Relaxed structures: Fm-3m Pt(100) on Cm B4C(010)

10 cells of Pt(100) on 2 of B4C(010), with [010] along [101]; the film is strained by +4.7% and −4.7% in the plane and −0.2% along its normal. The learned potential PET-MAD placed the film on the substrate, for up to three pairs of terminations. DFT then relaxed up to 6 Å on each side of the interface, with the rest of the substrate held and the rest of the film rigid, and the same atoms of each slab alone.

The interface (B144C36Pt60), relaxed in r2SCAN+rVV10:
240
Lattice="0.8306 7.6664 0 -10.0826 0 0 0 0 40.96" pbc="T T F"
B -8.148 0.155 6.54
B -3.107 0.155 6.54
B -8.437 1.666 6.788
B -3.396 1.666 6.788
B -9.61 0.518 7.169
B -4.569 0.518 7.169
B -7.136 6.344 7.282
B -2.095 6.344 7.282
B -7.037 1.214 7.633
B -1.996 1.214 7.633
C -7.85 2.494 7.934
C -2.809 2.494 7.934
C -5.767 0.466 8.025
C -0.726 0.466 8.025
B -7.181 3.897 8.089
B -2.14 3.897 8.089
C -8.033 5.29 8.086
C -2.992 5.29 8.086
B -5.606 6.657 8.078
B -0.565 6.657 8.078
B -4.647 5.214 8.198
B 0.395 5.214 8.198
B -5.651 4.025 8.962
B -0.61 4.025 8.962
B -7.118 6.535 9.034
B -2.076 6.535 9.034
B -5.028 1.012 9.383
B 0.013 1.012 9.383
B -8.519 1.953 9.373
B -3.478 1.953 9.373
B -7.12 4.85 9.541
B -2.079 4.85 9.541
B -5.651 5.741 9.55
B -0.61 5.741 9.55
B -8.549 0.205 9.92
B -3.508 0.205 9.92
B -5.026 2.73 9.904
B 0.015 2.73 9.904
B -5.047 0.014 10.829
B -0.006 0.014 10.829
B -7.539 1.423 10.809
B -2.498 1.423 10.809
C -5.902 1.492 10.809
C -0.86 1.492 10.809
B -8.513 2.927 10.826
B -3.472 2.927 10.826
C -7.85 4.367 10.868
C -2.809 4.367 10.868
B -8.925 5.31 10.87
B -3.884 5.31 10.87
C -4.933 6.282 10.858
C 0.108 6.282 10.858
B -8.553 0.189 11.736
B -3.511 0.189 11.736
B -5.011 2.734 11.728
B 0.03 2.734 11.728
B -7.108 4.849 12.187
B -2.067 4.849 12.187
B -5.611 5.756 12.201
B -0.57 5.756 12.201
B -5.003 1.016 12.264
B 0.039 1.016 12.264
B -8.547 1.923 12.25
B -3.506 1.923 12.25
B -5.617 4.022 12.715
B -0.575 4.022 12.715
B -7.117 6.567 12.723
B -2.075 6.567 12.723
C -5.735 0.557 13.624
C -0.693 0.557 13.624
B -6.824 1.486 13.624
B -1.782 1.486 13.624
C -7.887 2.435 13.624
C -2.846 2.435 13.624
B -7.147 3.832 13.624
B -2.106 3.832 13.624
C -8.003 5.339 13.624
B -4.614 5.252 13.624
C -2.962 5.339 13.624
B 0.427 5.252 13.624
B -5.578 6.772 13.624
B -0.537 6.772 13.624
B -5.617 4.022 14.532
B -0.575 4.022 14.532
B -7.117 6.567 14.524
B -2.075 6.567 14.524
B -5.003 1.016 14.983
B 0.039 1.016 14.983
B -8.547 1.923 14.997
B -3.506 1.923 14.997
B -5.611 5.756 15.046
B -0.57 5.756 15.046
B -7.108 4.849 15.06
B -2.067 4.849 15.06
B -8.553 0.189 15.511
B -3.511 0.189 15.511
B -5.011 2.734 15.519
B 0.03 2.734 15.519
B -7.55 1.418 16.419
B -2.509 1.418 16.419
C -5.897 1.506 16.419
C -0.856 1.506 16.419
B -8.514 2.938 16.419
B -3.473 2.938 16.419
C -7.84 4.39 16.419
C -2.799 4.39 16.419
B -8.929 5.319 16.419
B -3.888 5.319 16.419
C -4.951 6.268 16.419
C 0.09 6.268 16.419
B -4.211 7.665 16.419
B 0.83 7.665 16.419
B -8.553 0.189 17.328
B -3.511 0.189 17.328
B -5.011 2.734 17.32
B 0.03 2.734 17.32
B -8.547 1.923 17.842
B -3.506 1.923 17.842
B -7.108 4.849 17.779
B -2.067 4.849 17.779
B -5.611 5.756 17.793
B -0.57 5.756 17.793
B -5.003 1.016 17.856
B 0.039 1.016 17.856
B -5.617 4.022 18.306
B -0.575 4.022 18.306
B -7.117 6.567 18.315
B -2.075 6.567 18.315
C -5.739 0.544 19.165
C -0.681 0.551 19.225
B -6.836 1.469 19.207
B -1.767 1.486 19.192
C -7.889 2.428 19.242
C -2.834 2.438 19.181
B -7.151 3.839 19.229
B -2.104 3.834 19.205
C -8.005 5.343 19.22
B -4.612 5.257 19.226
C -2.969 5.335 19.215
B 0.426 5.251 19.236
B -5.577 6.767 19.209
B -0.544 6.764 19.227
B -0.582 4.021 20.138
B -5.621 4.053 20.131
B -2.084 6.548 20.139
B -7.11 6.575 20.119
B -5.036 1.019 20.5
B -3.523 1.946 20.515
B 0.054 0.979 20.597
B -8.523 1.914 20.649
B -2.117 4.83 20.649
B -7.119 4.884 20.658
B -0.588 5.729 20.653
B -5.581 5.783 20.657
B -8.583 0.152 21.125
B -3.558 0.203 21.078
B -5.068 2.725 21.062
B 0.037 2.731 21.141
C -5.953 1.475 21.797
B -2.435 1.494 21.769
C -0.877 1.521 21.894
B -5.075 0.086 21.996
B -7.514 1.451 22.001
B -3.556 2.925 21.98
B -8.485 3.025 22.049
C -2.857 4.374 21.982
C -7.832 4.481 22.001
C -0.026 6.245 22.021
C -4.932 6.291 22.048
B 0.687 7.638 22.053
B -3.901 5.3 22.553
B -8.811 5.604 22.597
B -5.051 2.327 22.791
B -0.008 2.639 22.902
B -7.284 5.136 23.325
B -0.601 5.63 23.341
Pt -7.615 7.397 23.349
Pt -3.494 1.025 23.423
B -2.139 4.665 23.36
B -5.803 6.254 23.361
B -0.634 3.918 23.754
Pt -8.211 2.228 24.09
Pt -0.649 0.96 24.267
Pt -5.623 2.923 24.639
Pt -9.034 4.817 24.688
B -6.172 4.887 24.682
Pt -3.935 5.195 24.663
Pt -1.693 6.688 24.744
Pt -6.109 0.03 24.791
Pt -2.222 3.065 24.836
Pt -8.393 0.385 26.285
Pt 0.082 2.621 26.509
Pt -2.176 1.034 26.61
Pt -7.625 3.86 26.622
Pt -5.804 5.717 26.583
Pt 0.383 6.528 26.564
Pt -1.748 4.861 26.746
Pt -3.955 3.275 26.823
Pt -3.507 7.159 26.768
Pt -6.072 1.641 26.907
Pt -7.694 6.057 28.493
Pt -0.12 0.637 28.578
Pt -8.076 2.149 28.638
Pt -1.839 2.899 28.633
Pt 0.321 4.46 28.559
Pt -1.459 6.759 28.648
Pt -4.047 1.355 28.707
Pt -5.875 3.737 28.688
Pt -3.679 5.231 28.695
Pt -5.489 7.465 28.724
Pt -8.229 0.233 30.587
Pt -2.096 1 30.587
Pt -6.046 1.767 30.587
Pt 0.087 2.533 30.587
Pt -3.863 3.3 30.587
Pt -7.813 4.067 30.587
Pt -1.681 4.833 30.587
Pt -5.631 5.6 30.587
Pt 0.502 6.367 30.587
Pt -3.448 7.133 30.587
Pt -0.123 0.617 32.541
Pt -4.073 1.384 32.541
Pt -8.023 2.15 32.541
Pt -1.89 2.917 32.541
Pt -5.84 3.684 32.541
Pt 0.292 4.45 32.541
Pt -3.657 5.217 32.541
Pt -7.607 5.984 32.541
Pt -1.475 6.75 32.541
Pt -5.425 7.517 32.541
Pt -8.233 0.235 34.451
Pt -2.1 1.002 34.451
Pt -6.05 1.768 34.451
Pt 0.082 2.535 34.451
Pt -3.868 3.301 34.451
Pt -7.818 4.068 34.451
Pt -1.685 4.835 34.451
Pt -5.635 5.601 34.451
Pt 0.497 6.368 34.451
Pt -3.453 7.135 34.451

The strained slab of Fm-3m Pt(100) alone (Pt60), relaxed in r2SCAN+rVV10:
60
Lattice="0.8306 7.6664 0 -10.0826 0 0 0 0 23.04" pbc="T T F"
Pt -0.117 0.635 6.71
Pt -4.067 1.403 6.71
Pt -8.017 2.169 6.71
Pt -1.886 2.938 6.71
Pt -5.836 3.704 6.71
Pt 0.295 4.473 6.71
Pt -3.654 5.238 6.71
Pt -7.603 6.004 6.71
Pt -1.47 6.77 6.71
Pt -5.42 7.537 6.71
Pt -8.223 0.253 8.619
Pt -2.091 1.02 8.618
Pt -6.041 1.786 8.618
Pt 0.091 2.553 8.617
Pt -3.859 3.32 8.618
Pt -7.809 4.087 8.617
Pt -1.677 4.854 8.619
Pt -5.626 5.62 8.618
Pt 0.507 6.386 8.619
Pt -3.443 7.153 8.619
Pt -0.114 0.637 10.552
Pt -4.064 1.403 10.552
Pt -8.014 2.17 10.552
Pt -1.881 2.936 10.552
Pt -5.831 3.703 10.552
Pt 0.302 4.469 10.552
Pt -3.648 5.236 10.553
Pt -7.598 6.002 10.553
Pt -1.466 6.77 10.553
Pt -5.416 7.536 10.553
Pt -8.22 0.253 12.495
Pt -2.088 1.019 12.495
Pt -6.037 1.786 12.495
Pt 0.095 2.553 12.495
Pt -3.855 3.319 12.495
Pt -7.805 4.086 12.495
Pt -1.672 4.853 12.495
Pt -5.622 5.619 12.495
Pt 0.51 6.386 12.495
Pt -3.44 7.152 12.495
Pt -0.114 0.636 14.449
Pt -4.064 1.403 14.449
Pt -8.014 2.17 14.449
Pt -1.882 2.936 14.449
Pt -5.832 3.703 14.449
Pt 0.301 4.47 14.449
Pt -3.649 5.236 14.449
Pt -7.599 6.003 14.449
Pt -1.466 6.77 14.449
Pt -5.416 7.536 14.449
Pt -8.225 0.254 16.36
Pt -2.092 1.021 16.36
Pt -6.042 1.787 16.36
Pt 0.091 2.554 16.36
Pt -3.859 3.321 16.36
Pt -7.809 4.087 16.36
Pt -1.677 4.854 16.36
Pt -5.627 5.621 16.36
Pt 0.506 6.387 16.36
Pt -3.444 7.154 16.36

The interface (B144C36Pt60), relaxed in r2SCAN+rVV10:
240
Lattice="0.8306 7.6664 0 -10.0826 0 0 0 0 40.96" pbc="T T F"
B -5.673 5.702 6.549
B -0.632 5.702 6.549
B -7.078 4.873 6.556
B -2.037 4.873 6.556
B -5.674 4.168 7.083
B -0.633 4.168 7.083
B -7.071 6.408 7.092
B -2.03 6.408 7.092
B -6.783 1.477 7.61
B -1.742 1.477 7.61
B -5.524 6.823 7.844
B -0.483 6.823 7.844
B -7.187 3.764 7.858
B -2.145 3.764 7.858
C -8.024 5.303 7.888
B -4.579 5.272 7.869
C -2.983 5.303 7.888
B 0.462 5.272 7.869
C -5.774 0.559 7.971
C -0.733 0.559 7.971
C -7.809 2.388 7.962
C -2.768 2.388 7.962
B -5.618 4.009 8.805
B -0.577 4.009 8.805
B -7.111 6.585 8.802
B -2.07 6.585 8.802
B -5 1.019 9.219
B 0.041 1.019 9.219
B -8.55 1.908 9.226
B -3.508 1.908 9.226
B -7.123 4.847 9.308
B -2.081 4.847 9.308
B -5.606 5.761 9.292
B -0.565 5.761 9.292
B -8.56 0.198 9.769
B -3.519 0.198 9.769
B -5.004 2.723 9.776
B 0.037 2.723 9.776
B -5.045 0.007 10.665
B -0.004 0.007 10.665
B -7.541 1.413 10.668
B -2.5 1.413 10.668
C -5.901 1.499 10.674
C -0.86 1.499 10.674
B -8.512 2.926 10.662
B -3.47 2.926 10.662
C -7.828 4.381 10.668
C -2.786 4.381 10.668
B -8.908 5.317 10.712
B -3.866 5.317 10.712
C -4.94 6.261 10.661
C 0.101 6.261 10.661
B -8.553 0.189 11.574
B -3.511 0.189 11.574
B -5.011 2.734 11.566
B 0.03 2.734 11.566
B -7.108 4.849 12.025
B -2.067 4.849 12.025
B -5.611 5.756 12.039
B -0.57 5.756 12.039
B -5.003 1.016 12.102
B 0.039 1.016 12.102
B -8.547 1.923 12.088
B -3.506 1.923 12.088
B -5.617 4.022 12.552
B -0.575 4.022 12.552
B -7.117 6.567 12.561
B -2.075 6.567 12.561
C -5.735 0.557 13.461
C -0.693 0.557 13.461
B -6.824 1.486 13.461
B -1.782 1.486 13.461
C -7.887 2.435 13.461
C -2.846 2.435 13.461
B -7.147 3.832 13.461
B -2.106 3.832 13.461
C -8.003 5.339 13.461
B -4.614 5.252 13.461
C -2.962 5.339 13.461
B 0.427 5.252 13.461
B -5.578 6.772 13.461
B -0.537 6.772 13.461
B -5.617 4.022 14.37
B -0.575 4.022 14.37
B -7.117 6.567 14.361
B -2.075 6.567 14.361
B -5.003 1.016 14.82
B 0.039 1.016 14.82
B -8.547 1.923 14.834
B -3.506 1.923 14.834
B -7.108 4.849 14.898
B -2.067 4.849 14.898
B -5.611 5.756 14.884
B -0.57 5.756 14.884
B -8.553 0.189 15.348
B -3.511 0.189 15.348
B -5.011 2.734 15.357
B 0.03 2.734 15.357
B -7.55 1.418 16.257
B -2.509 1.418 16.257
C -5.897 1.506 16.257
C -0.856 1.506 16.257
B -8.514 2.938 16.257
B -3.473 2.938 16.257
C -7.84 4.39 16.257
C -2.799 4.39 16.257
B -8.929 5.319 16.257
B -3.888 5.319 16.257
C -4.951 6.268 16.257
C 0.09 6.268 16.257
B -4.211 7.665 16.257
B 0.83 7.665 16.257
B -8.553 0.189 17.166
B -3.511 0.189 17.166
B -5.011 2.734 17.157
B 0.03 2.734 17.157
B -7.108 4.849 17.616
B -2.067 4.849 17.616
B -5.611 5.756 17.63
B -0.57 5.756 17.63
B -5.003 1.016 17.693
B 0.039 1.016 17.693
B -8.547 1.923 17.679
B -3.506 1.923 17.679
B -5.617 4.022 18.144
B -0.575 4.022 18.144
B -7.117 6.567 18.152
B -2.075 6.567 18.152
C -5.744 0.546 19.033
C -0.693 0.558 19.03
B -6.825 1.486 19.045
B -1.782 1.491 19.039
C -7.885 2.438 19.038
C -2.836 2.452 19.018
B -7.15 3.833 19.047
B -2.096 3.847 19.069
B -4.619 5.249 19.078
C -8.01 5.34 19.054
C -2.966 5.342 19.065
B 0.425 5.259 19.087
B -5.588 6.76 19.065
B -0.535 6.771 19.059
B -7.125 6.546 19.948
B -2.067 6.561 19.928
B -5.639 4.014 19.964
B -0.575 4.048 20.001
B -4.99 0.992 20.369
B 0.045 1.043 20.363
B -8.524 1.929 20.416
B -3.51 1.922 20.353
B -7.146 4.84 20.497
B -2.087 4.879 20.541
B -5.617 5.727 20.523
B -0.579 5.796 20.555
B -3.508 0.169 20.845
B -8.567 0.168 20.913
B -5.017 2.722 20.918
B 0.039 2.73 20.928
B -2.474 1.44 21.689
C -0.864 1.515 21.667
B -7.468 1.379 21.751
C -5.851 1.449 21.773
B -3.461 2.946 21.777
C -7.985 4.409 21.769
C -2.982 4.416 21.764
B -4.169 7.552 21.8
B -0.019 0.076 21.913
B -8.493 2.911 21.907
C -4.982 6.184 21.913
C 0.09 6.339 21.922
B -8.894 5.38 22.443
B -8.306 0.096 22.644
B -3.377 0.224 22.601
B -3.974 5.212 22.573
B -4.971 2.632 22.717
B -0.007 2.327 22.783
B -3.461 1.877 23.11
B -4.941 0.947 23.167
B -8.27 1.798 23.235
Pt -6.605 6.035 23.347
Pt -1.075 6.771 23.673
Pt -9.669 0.575 24.299
Pt -5.227 3.899 24.34
Pt -2.94 5.234 24.408
Pt -0.805 3.228 24.459
Pt -9.017 5.296 24.513
Pt -4.824 7.473 24.724
Pt -2.724 1.424 24.919
Pt -7.139 2.131 24.913
B -8.823 3.358 24.933
Pt -2.349 7.056 26.527
Pt -4.956 1.804 26.565
Pt -2.797 3.414 26.588
Pt -6.88 4.296 26.56
Pt -0.635 4.993 26.626
Pt -4.57 5.541 26.588
Pt -0.911 0.958 26.747
Pt -8.493 6.553 26.683
Pt -7.151 0.252 26.828
Pt -9.007 2.655 26.827
Pt -2.986 1.427 28.558
Pt -6.905 2.243 28.633
Pt -0.835 2.995 28.642
Pt -4.723 3.691 28.59
Pt -2.569 5.248 28.608
Pt -6.437 5.966 28.627
Pt -4.267 7.528 28.616
Pt -9.066 0.638 28.716
Pt -8.716 4.575 28.66
Pt -0.409 6.804 28.665
Pt -7.116 0.278 30.577
Pt -0.983 1.044 30.577
Pt -4.933 1.811 30.577
Pt -8.883 2.578 30.577
Pt -2.751 3.344 30.577
Pt -6.701 4.111 30.577
Pt -0.568 4.878 30.577
Pt -4.518 5.644 30.577
Pt -8.468 6.411 30.577
Pt -2.335 7.178 30.577
Pt -9.093 0.662 32.531
Pt -2.96 1.428 32.531
Pt -6.91 2.195 32.531
Pt -0.777 2.962 32.531
Pt -4.727 3.728 32.531
Pt -8.677 4.495 32.531
Pt -2.545 5.261 32.531
Pt -6.495 6.028 32.531
Pt -0.362 6.795 32.531
Pt -4.312 7.561 32.531
Pt -7.12 0.279 34.441
Pt -0.988 1.046 34.441
Pt -4.938 1.813 34.441
Pt -8.888 2.579 34.441
Pt -2.755 3.346 34.441
Pt -6.705 4.112 34.441
Pt -0.573 4.879 34.441
Pt -4.522 5.646 34.441
Pt -8.472 6.412 34.441
Pt -2.34 7.179 34.441
